Relaxed surfaces of CoHf10NbBa12O36 (R3m)

Miller indices refer to the conventional cell with roughly a = 5.9 Å, c = 86.6 Å. A slab's termination, or an adsorbate's site, needn't be the most stable one. Unless it was free, the lattice is the bulk crystal's, which may come from another functional.

A (1 0 -1 10) slab (36 Ba, 3 Co, 30 Hf, 3 Nb and 108 O atoms), relaxed in r2SCAN+rVV10 with the first 64 atoms held:
180
Lattice="5.8767 0 0 0 33.5186 0 0 0 28.7815" pbc="T T F"
Ba 0 23.29 12.032
O 2.938 23.274 12.103
O 0 26.146 12.324
Ba 2.938 26.203 12.289
Ba 0 29.134 12.537
O 2.938 29.08 12.562
O 0 32.014 12.805
Ba 2.938 32.074 12.778
O 2.938 1.432 13.048
Ba 0 1.493 13.021
O 0 4.369 13.292
Ba 2.938 4.436 13.261
O 2.938 7.309 13.535
Ba 0 7.358 13.514
O 0 10.235 13.777
Ba 2.938 10.259 13.778
O 1.358 18.732 13.798
O 4.519 18.732 13.798
Hf 0 20.241 13.821
Ba 0 13.466 13.863
O 2.938 13.178 14.038
O 1.506 21.738 13.951
O 4.37 21.738 13.951
Ba 2.938 16.414 14.1
Nb 2.938 23.087 14.118
O 1.515 24.521 14.229
O 4.362 24.521 14.229
O 0 16.296 14.34
Hf 0 25.994 14.379
O 1.468 27.434 14.517
O 4.408 27.434 14.517
Hf 2.938 28.943 14.616
O 1.464 30.372 14.764
O 4.412 30.372 14.764
Hf 0 31.879 14.86
O 1.476 33.308 15.009
O 4.401 33.308 15.009
Hf 2.938 1.296 15.104
Co 0 18.078 15.091
O 1.462 2.725 15.253
O 4.414 2.725 15.253
Hf 0 4.231 15.349
O 1.476 5.662 15.496
O 4.401 5.662 15.496
Hf 2.938 7.168 15.592
O 1.464 8.602 15.737
O 4.413 8.602 15.737
Hf 0 10.124 15.824
O 0 19.922 15.826
O 1.48 11.533 15.988
O 4.396 11.533 15.988
Hf 2.938 13.026 16.088
Ba 2.938 19.639 16.141
O 2.938 22.993 16.09
O 1.474 14.462 16.226
O 4.403 14.462 16.226
O 1.342 17.472 16.345
O 4.535 17.472 16.345
Hf 0 15.867 16.388
Ba 0 22.593 16.375
Ba 2.938 25.866 16.421
O 0 25.849 16.492
O 2.938 28.722 16.713
Ba 0 28.779 16.679
Ba 0 23.789 8.022
O 2.938 23.919 7.954
O 0 26.443 8.175
Ba 2.938 26.523 8.294
O 2.938 29.517 8.418
Ba 0 29.481 8.533
O 0 32.306 8.644
Ba 2.938 32.38 8.76
O 2.938 1.815 8.891
Ba 0 1.856 9.004
O 0 4.632 9.128
Ba 2.938 4.765 9.253
O 2.938 7.693 9.38
Ba 0 7.748 9.493
O 1.598 16.238 9.477
O 4.278 16.238 9.477
Hf 2.938 17.723 9.48
O 1.424 19.265 9.509
O 4.452 19.265 9.509
O 0 10.396 9.612
Ba 2.938 10.607 9.738
O 1.326 22.011 9.704
O 4.551 22.011 9.704
Ba 0 14.129 9.8
Hf 2.938 23.366 9.84
O 2.938 13.724 9.942
Nb 0 20.48 9.856
O 1.472 24.87 10.15
O 4.405 24.87 10.15
Hf 0 26.346 10.218
O 1.461 27.825 10.333
O 4.415 27.825 10.333
Hf 2.938 29.298 10.435
O 1.468 30.749 10.611
O 4.408 30.749 10.611
Co 2.938 15.52 10.673
Hf 0 32.231 10.67
O 1.472 0.16 10.814
O 4.405 0.16 10.814
Hf 2.938 1.649 10.91
O 1.465 3.085 11.088
O 4.412 3.085 11.088
Hf 0 4.585 11.156
O 1.48 6.013 11.295
O 4.396 6.013 11.295
Hf 2.938 7.528 11.406
O 2.938 17.447 11.407
O 1.466 8.947 11.586
O 4.41 8.947 11.586
Hf 0 10.472 11.634
Ba 0 17.114 11.746
O 0 20.417 11.712
O 1.493 11.861 11.782
O 4.384 11.861 11.782
O 1.572 14.893 11.937
O 4.304 14.893 11.937
Hf 2.938 13.311 11.972
Ba 2.938 20.096 12.032
O 0 31.646 16.965
Ba 2.938 31.673 16.993
O 2.938 1.089 17.204
Ba 0 1.156 17.25
O 0 4.02 17.453
Ba 2.938 4.071 17.512
O 2.938 6.955 17.698
Ba 0 7 17.752
O 0 9.887 17.94
Ba 2.938 9.913 18.002
O 2.938 12.838 18.177
O 1.564 21.296 18.2
O 4.313 21.296 18.2
Hf 2.938 22.803 18.234
Ba 0 12.805 18.263
O 1.452 24.307 18.322
O 4.425 24.307 18.322
O 0 15.768 18.439
Ba 2.938 15.884 18.402
Nb 0 25.652 18.521
Ba 0 18.88 18.594
O 1.416 27.096 18.576
O 4.461 27.096 18.576
O 2.938 18.809 18.773
Hf 2.938 28.65 18.886
Hf 0 31.611 18.911
O 1.382 29.998 19.023
O 4.495 29.998 19.023
O 1.487 32.963 19.088
O 4.39 32.963 19.088
Hf 2.938 0.98 19.155
O 1.461 2.378 19.335
O 4.416 2.378 19.335
Hf 0 3.902 19.409
Co 2.938 20.643 19.509
O 1.475 5.313 19.581
O 4.402 5.313 19.581
Hf 2.938 6.824 19.654
O 1.465 8.246 19.827
O 4.411 8.246 19.827
Hf 0 9.746 19.895
O 1.472 11.183 20.059
O 4.405 11.183 20.059
Hf 2.938 12.687 20.128
O 2.938 22.531 20.225
O 1.467 14.107 20.299
O 4.41 14.107 20.299
Hf 0 15.577 20.387
Ba 0 21.965 20.424
Ba 2.938 25.446 20.443
O 0 25.6 20.444
O 1.458 16.998 20.592
O 4.418 16.998 20.592
Hf 2.938 18.388 20.707
O 1.614 19.989 20.691
O 4.263 19.989 20.691
Ba 0 28.271 20.664
O 2.938 27.997 20.761

A (1 0 -1 10) slab (36 Ba, 3 Co, 30 Hf, 3 Nb and 108 O atoms), relaxed in r2SCAN+rVV10 with the first 64 atoms held:
180
Lattice="5.8767 0 0 0 33.5186 0 0 0 28.7554" pbc="T T F"
Ba 0 0.412 12.042
O 2.938 0.355 12.077
O 0 3.288 12.315
Ba 2.938 3.343 12.289
Ba 0 6.283 12.531
O 2.938 6.223 12.558
O 0 9.159 12.801
Ba 2.938 9.22 12.774
O 2.938 12.096 13.045
Ba 0 12.164 13.014
O 0 15.037 13.287
Ba 2.938 15.085 13.266
Ba 0 17.987 13.531
O 2.938 17.963 13.53
Ba 2.938 21.193 13.616
O 1.581 26.46 13.55
O 4.296 26.46 13.55
Hf 2.938 27.968 13.574
O 1.432 29.465 13.704
O 4.445 29.465 13.704
O 0 20.906 13.791
Ba 0 24.142 13.853
Nb 0 30.814 13.871
O 1.423 32.249 13.982
O 4.453 32.249 13.982
Hf 2.938 0.203 14.132
O 2.938 24.023 14.093
O 1.47 1.642 14.27
O 4.407 1.642 14.27
Hf 0 3.151 14.369
O 1.474 4.58 14.517
O 4.403 4.58 14.517
Hf 2.938 6.087 14.613
O 1.463 7.517 14.762
O 4.414 7.517 14.762
Co 2.938 25.805 14.844
Hf 0 9.023 14.857
O 1.476 10.453 15.006
O 4.401 10.453 15.006
Hf 2.938 11.958 15.101
O 1.463 13.39 15.249
O 4.414 13.39 15.249
Hf 0 14.896 15.345
O 1.475 16.33 15.49
O 4.402 16.33 15.49
Hf 2.938 17.851 15.577
O 2.938 27.65 15.579
O 1.458 19.26 15.741
O 4.419 19.26 15.741
Hf 0 20.754 15.841
O 0 30.721 15.843
Ba 0 27.367 15.894
O 1.465 22.19 15.979
O 4.412 22.19 15.979
Hf 2.938 23.595 16.141
O 1.596 25.199 16.097
O 4.28 25.199 16.097
Ba 2.938 30.321 16.128
Ba 0 0.075 16.174
O 2.938 0.058 16.245
Ba 2.938 2.988 16.432
O 0 2.931 16.466
Ba 0 5.919 16.679
O 2.938 5.864 16.704
O 2.938 1.062 7.939
Ba 0 0.913 8.043
O 0 3.571 8.17
Ba 2.938 3.666 8.281
O 2.938 6.644 8.41
Ba 0 6.628 8.53
O 0 9.485 8.645
Ba 2.938 9.543 8.755
O 2.938 12.397 8.88
Ba 0 12.503 9.006
O 0 15.41 9.133
Ba 2.938 15.47 9.244
O 1.338 23.973 9.223
O 4.539 23.973 9.223
Hf 0 25.465 9.216
O 1.524 27 9.269
O 4.352 27 9.269
O 2.938 18.13 9.364
Ba 0 18.34 9.491
Ba 2.938 21.866 9.546
Nb 2.938 28.25 9.623
O 1.54 29.719 9.621
O 4.336 29.719 9.621
O 0 21.456 9.693
Hf 2.938 0.517 9.832
O 1.378 32.621 9.761
O 4.499 32.621 9.761
Hf 0 31.064 9.856
O 1.466 2.006 10.15
O 4.41 2.006 10.15
Hf 0 3.488 10.214
O 1.462 4.964 10.329
O 4.414 4.964 10.329
Hf 2.938 6.44 10.427
Co 0 23.258 10.42
O 1.465 7.889 10.6
O 4.411 7.889 10.6
Hf 0 9.377 10.671
O 1.47 10.82 10.83
O 4.406 10.82 10.83
Hf 2.938 12.313 10.9
O 1.458 13.745 11.057
O 4.419 13.745 11.057
O 0 25.18 11.148
Hf 0 15.257 11.158
O 1.47 16.679 11.339
O 4.406 16.679 11.339
Hf 2.938 18.203 11.383
O 1.446 19.593 11.537
O 4.431 19.593 11.537
Ba 2.938 24.854 11.477
O 2.938 28.118 11.476
Hf 0 21.046 11.72
O 1.365 22.628 11.689
O 4.511 22.628 11.689
Ba 0 27.787 11.741
Ba 2.938 31.108 11.741
O 0 30.994 11.808
O 0 8.788 16.962
Ba 2.938 8.811 16.988
Ba 0 11.815 17.243
O 2.938 11.756 17.201
O 0 14.685 17.451
Ba 2.938 14.736 17.498
O 2.938 17.617 17.695
Ba 0 17.644 17.751
O 0 20.568 17.932
Ba 2.938 20.532 18.012
O 1.376 29.031 17.961
O 4.5 29.031 17.961
Hf 0 30.534 18.004
Ba 0 23.611 18.149
O 1.481 32.035 18.068
O 4.396 32.035 18.068
O 2.938 23.495 18.193
Ba 2.938 26.609 18.348
Nb 2.938 33.358 18.305
O 1.502 1.274 18.375
O 4.375 1.274 18.375
Hf 0 2.801 18.532
O 0 26.552 18.531
O 1.46 4.228 18.637
O 4.416 4.228 18.637
Hf 2.938 5.798 18.906
Hf 0 8.753 18.909
O 1.373 7.143 19.021
O 4.503 7.143 19.021
O 1.488 10.11 19.084
O 4.389 10.11 19.084
Hf 2.938 11.64 19.151
O 1.461 13.043 19.334
O 4.416 13.043 19.334
Co 0 28.375 19.272
Hf 0 14.556 19.407
O 1.473 15.977 19.582
O 4.403 15.977 19.582
Hf 2.938 17.477 19.649
O 1.467 18.914 19.814
O 4.41 18.914 19.814
Hf 0 20.416 19.882
O 0 30.289 19.99
O 1.471 21.839 20.054
O 4.406 21.839 20.054
Hf 2.938 23.304 20.139
Ba 2.938 29.702 20.188
Ba 0 33.23 20.202
O 2.938 33.243 20.202
O 1.481 24.731 20.343
O 4.396 24.731 20.343
Ba 2.938 2.662 20.454
Hf 0 26.116 20.463
O 1.322 27.723 20.452
O 4.555 27.723 20.452
O 0 2.518 20.56
Ba 0 5.403 20.683
O 2.938 5.207 20.803

A (1 0 -1 13) slab (36 Ba, 3 Co, 30 Hf, 3 Nb and 108 O atoms), relaxed in r2SCAN+rVV10 with the first 62 atoms held:
180
Lattice="5.8767 0 0 -2.9383 36.3604 0 0 0 27.818" pbc="T T F"
Ba 2.938 12.994 11.825
Ba 0 10.039 11.946
O 0 12.905 12.078
Ba 2.938 6.845 12.249
O 2.938 9.775 12.154
Ba 0 3.933 12.337
O 0 6.822 12.251
Ba 2.938 1.003 12.438
O 2.938 3.888 12.363
O 0 0.94 12.477
Co 0 14.765 12.608
O 0 34.355 12.59
Ba 2.938 34.412 12.556
O 2.938 31.411 12.703
Ba 0 31.467 12.669
O 0 28.468 12.816
Ba 2.938 28.519 12.784
O 2.938 25.528 12.934
Ba 0 25.58 12.893
O 2.938 19.765 13.007
Ba 2.938 22.657 12.989
O 0 16.685 13.115
O 0 22.649 13.061
Ba 0 19.403 13.338
Ba 2.938 16.442 13.462
O 1.342 14.315 13.926
O 4.535 14.315 13.926
Hf 2.938 9.871 14.208
O 1.474 11.313 14.171
O 4.403 11.313 14.171
Hf 0 12.727 14.163
Hf 0 6.958 14.297
O 1.48 8.377 14.289
O 4.396 8.377 14.289
Hf 2.938 3.996 14.423
O 1.464 5.437 14.394
O 4.413 5.437 14.394
Hf 0 1.051 14.536
O 1.476 2.49 14.509
O 4.401 2.49 14.509
Hf 0 34.468 14.647
O -1.476 35.905 14.622
O 1.476 35.905 14.622
O -1.463 32.961 14.735
O 1.463 32.961 14.735
O -1.474 30.017 14.846
O 1.474 30.017 14.846
Hf 2.938 31.524 14.759
Hf 0 28.58 14.871
O -1.423 24.145 15.021
O 1.423 24.145 15.021
Hf 2.938 25.625 14.992
O -1.47 27.07 14.956
O 1.47 27.07 14.956
Hf 2.938 19.846 15.133
O -1.432 21.348 15.081
O 1.432 21.348 15.081
Nb 0 22.707 15.084
O 1.581 18.346 15.292
O 4.296 18.346 15.292
Ba 0 16.081 15.872
Ba 2.938 13.126 15.993
O 0 6.375 8.124
O 2.938 10.061 8.106
O 2.938 3.72 8.198
Ba 2.938 6.751 8.159
O 0 0.677 8.314
Ba 0 3.847 8.295
Ba 2.938 0.913 8.416
O 0 34.148 8.423
O 2.938 31.205 8.534
Ba 2.938 34.317 8.52
O 0 28.295 8.646
Ba 0 31.351 8.637
Co 2.938 11.795 8.785
O 2.938 25.385 8.762
Ba 2.938 28.385 8.751
O 2.938 13.62 8.903
O 0 22.48 8.883
Ba 0 25.407 8.88
O 0 16.839 9.004
Ba 0 19.527 9.031
Ba 2.938 22.496 8.997
O 2.938 19.755 9.067
Ba 2.938 16.055 9.264
Ba 0 13.369 9.527
Hf 2.938 9.629 10.05
O 1.639 11.374 9.993
O 4.237 11.374 9.993
Hf 0 6.813 10.076
O 1.527 8.164 10.108
O 4.35 8.164 10.108
Hf 2.938 3.869 10.227
Hf 0 0.904 10.33
O 1.489 2.311 10.309
O 4.387 2.311 10.309
O 1.461 5.263 10.251
O 4.415 5.263 10.251
Hf 0 34.319 10.442
O -1.48 35.741 10.44
O 1.48 35.741 10.44
Hf 2.938 31.371 10.55
O -1.46 32.805 10.545
O 1.46 32.805 10.545
Hf 0 28.427 10.659
O -1.474 29.873 10.663
O 1.474 29.873 10.663
Hf 2.938 25.483 10.776
O -1.47 26.943 10.779
O 1.47 26.943 10.779
Hf 0 22.507 10.896
O -1.459 24.015 10.895
O 1.459 24.015 10.895
Hf 0 16.762 10.995
Nb 2.938 19.594 10.979
O -1.514 21.105 11
O 1.514 21.105 11
O 1.483 18.302 11.055
O 4.393 18.302 11.055
O 1.358 15.246 11.24
O 4.518 15.246 11.24
O 0 12.957 16.202
O 2.938 16.007 16.226
O 2.938 9.964 16.304
O 0 6.999 16.434
Ba 0 9.918 16.381
O 2.938 4.046 16.545
Ba 2.938 7.023 16.477
Ba 0 4.099 16.58
O 0 1.094 16.656
Ba 2.938 1.155 16.701
Co 2.938 17.897 16.73
O 0 34.499 16.77
Ba 2.938 34.576 16.813
O 2.938 31.543 16.887
Ba 0 31.637 16.919
O 0 28.582 17.008
Ba 2.938 28.696 17.022
O 0 22.852 17.103
Ba 0 25.716 17.13
O 2.938 25.675 17.097
O 2.938 19.795 17.163
Ba 0 19.505 17.342
Ba 2.938 22.584 17.385
O 1.666 17.513 18.087
O 4.211 17.513 18.087
Hf 2.938 10.065 18.244
Hf 0 12.948 18.151
O 1.445 14.451 18.239
O 4.431 14.451 18.239
Hf 2.938 15.76 18.171
O 1.465 11.518 18.253
O 4.412 11.518 18.253
Hf 0 7.097 18.385
O 1.469 8.566 18.37
O 4.407 8.566 18.37
Hf 2.938 4.156 18.498
O 1.467 5.601 18.5
O 4.41 5.601 18.5
Hf 0 1.217 18.608
O 1.474 2.642 18.61
O 4.402 2.642 18.61
Hf 0 34.634 18.722
O -1.476 36.043 18.722
O 1.476 36.043 18.722
Hf 2.938 31.69 18.837
O -1.462 33.082 18.837
O 1.462 33.082 18.837
Hf 0 28.747 18.949
Nb 2.938 25.759 18.972
O -1.472 30.118 18.954
O 1.472 30.118 18.954
Hf 0 22.771 19.106
O -1.524 27.156 19.055
O 1.524 27.156 19.055
O -1.382 21.405 19.199
O 1.382 21.405 19.199
O -1.537 24.386 19.151
O 1.537 24.386 19.151
Ba 2.938 19.48 19.656

A (10-17) slab (36 Ba, 3 Co, 30 Hf, 3 Nb and 108 O atoms), relaxed in r2SCAN+rVV10 with the first 72 atoms held:
180
Lattice="5.8767 0 0 -2.9383 31.2526 0 0 0 29.9229" pbc="T T F"
O 0 2.807 12.23
O 0 20.825 12.204
Ba 2.938 20.875 12.19
Hf 2.938 11.778 12.259
Ba 2.938 2.372 12.455
O 1.463 13.172 12.608
O 4.414 13.172 12.608
Hf 0 14.65 12.913
Ba 0 23.711 12.859
O 2.938 23.687 12.855
Ba 0 5.605 12.961
O 2.938 5.579 13.029
O -1.476 16.045 13.262
O 1.476 16.045 13.262
Ba 2.938 26.874 13.394
O 0 26.565 13.526
Ba 2.938 8.453 13.625
Hf 2.938 17.522 13.568
O 0 8.392 13.651
O -1.463 18.918 13.915
O 1.463 18.918 13.915
Ba 0 29.76 14.043
O 1.358 0.845 14.069
O 4.519 0.845 14.069
Hf 0 20.396 14.221
Hf 0 2.335 14.304
Ba 0 11.32 14.281
O 2.938 11.263 14.299
O 2.938 29.609 14.263
O 1.506 3.799 14.643
O 4.37 3.799 14.643
O -1.475 21.795 14.567
O 1.475 21.795 14.567
Ba 2.938 14.198 14.933
Hf 2.938 23.289 14.866
Nb 2.938 5.111 14.998
O 0 14.134 14.951
O -1.458 24.662 15.227
O 1.458 24.662 15.227
Co 0 0.015 15.257
O 1.515 6.516 15.309
O 4.362 6.516 15.309
Hf 0 26.126 15.535
O 2.938 17.007 15.605
Ba 0 17.071 15.587
Hf 0 7.953 15.664
O -1.465 27.529 15.873
O 1.465 27.529 15.873
O 1.468 9.359 16.003
O 4.408 9.359 16.003
O 0 1.738 16.244
Ba 2.938 19.952 16.237
Hf 2.938 28.897 16.231
Hf 2.938 10.839 16.313
O 0 19.881 16.258
O -1.596 30.492 16.413
O 1.596 30.492 16.413
Ba 2.938 1.414 16.517
O 1.464 12.233 16.66
O 4.412 12.233 16.66
O 2.938 4.741 16.937
Ba 0 22.809 16.898
O 2.938 22.758 16.912
Hf 0 13.711 16.967
Ba 0 4.305 17.163
O 1.476 15.106 17.315
O 4.401 15.106 17.315
Hf 2.938 16.584 17.621
O 0 25.621 17.563
Ba 2.938 25.645 17.567
O 0 7.513 17.736
Ba 2.938 7.539 17.668
O 2.941 11.165 7.628
O 0.002 22.102 8.214
Hf 2.938 12.915 8.332
Ba 2.937 21.941 8.275
O 0.002 3.942 8.462
Ba 2.937 3.867 8.469
O 1.346 14.055 8.488
O 4.528 14.056 8.493
O 2.939 24.423 8.772
Ba -0.001 24.632 8.9
O 2.938 6.447 8.956
Hf 0 15.564 8.987
Ba 0 6.533 9.092
O -1.485 16.922 9.229
O 1.487 16.921 9.229
Ba 2.938 9.333 9.398
Ba 2.938 28.024 9.492
O -1.358 30.164 9.458
O 1.358 30.164 9.458
O 0.001 9.354 9.608
Hf 2.938 18.363 9.61
O 0 27.638 9.559
Hf 2.938 0.345 9.676
O -1.532 19.837 9.745
O 1.531 19.836 9.746
O 1.514 1.954 9.849
O 4.363 1.954 9.847
Hf 0 21.306 10.02
Nb 0 3.16 10.191
Ba 0 12.096 10.199
O 2.936 12.311 10.222
O -1.484 22.668 10.543
O 1.486 22.666 10.543
Co 0 29.292 10.546
O 1.438 4.625 10.655
O 4.439 4.625 10.654
Hf 2.938 24.181 10.797
O 0.001 15.058 10.876
Ba 2.939 15.137 10.927
Hf 2.938 6.042 10.968
O -1.454 25.552 11.133
O 1.453 25.551 11.133
O 1.465 7.465 11.305
O 4.412 7.464 11.305
O 2.939 17.941 11.52
Ba 0 18.125 11.509
Hf 0 26.942 11.511
O 0 31.082 11.549
Hf 0 8.919 11.558
O -1.366 28.521 11.703
O 1.366 28.521 11.703
Ba 2.938 30.788 11.815
O 1.47 10.369 11.925
O 4.407 10.369 11.923
O -1.458 17.928 17.963
O 1.458 17.927 17.964
O 2.939 28.483 18.243
Ba 0.001 28.627 18.155
Hf 0 19.456 18.347
Ba 0 10.278 18.366
O 2.938 10.329 18.37
O -1.471 20.847 18.621
O 1.471 20.847 18.62
Ba 0.001 0.374 18.8
O 1.559 2.792 18.807
O 4.319 2.793 18.806
Ba 2.938 13.243 18.937
O 2.941 0.291 19.01
Hf 2.938 4.271 18.975
O 0 13.176 19.007
Hf 2.938 22.309 18.951
O -1.475 23.747 19.239
O 1.476 23.749 19.232
O 1.471 5.765 19.296
O 4.407 5.765 19.296
O 2.94 15.96 19.66
Ba 0 16.325 19.707
Hf -0.001 25.236 19.726
Nb 0 7.031 19.828
Co 2.94 1.979 20.009
O -1.562 26.568 20.032
O 1.559 26.572 20.022
O 1.505 8.409 20.135
O 4.373 8.409 20.135
Hf 2.939 28.121 20.15
Hf 2.938 9.977 20.283
O 0 18.885 20.276
Ba 2.938 19.077 20.525
O -1.465 29.463 20.526
O 1.469 29.464 20.535
O 1.476 11.318 20.671
O 4.402 11.317 20.669
Hf 0 12.757 20.903
Ba -0.001 21.931 20.856
Hf 0.001 30.831 20.85
O 2.938 3.798 20.97
O 2.936 21.884 20.966
O 1.619 1.163 21.085
O 4.261 1.164 21.085
Ba 0.001 3.172 21.082
O 1.361 14.199 21.403
O 4.514 14.196 21.407
O 0.003 6.329 21.54
Ba 2.937 6.33 21.549
Hf 2.938 15.384 21.545
O 0.015 24.403 21.533
Ba 2.93 24.56 21.452
O 2.937 17.119 22.26
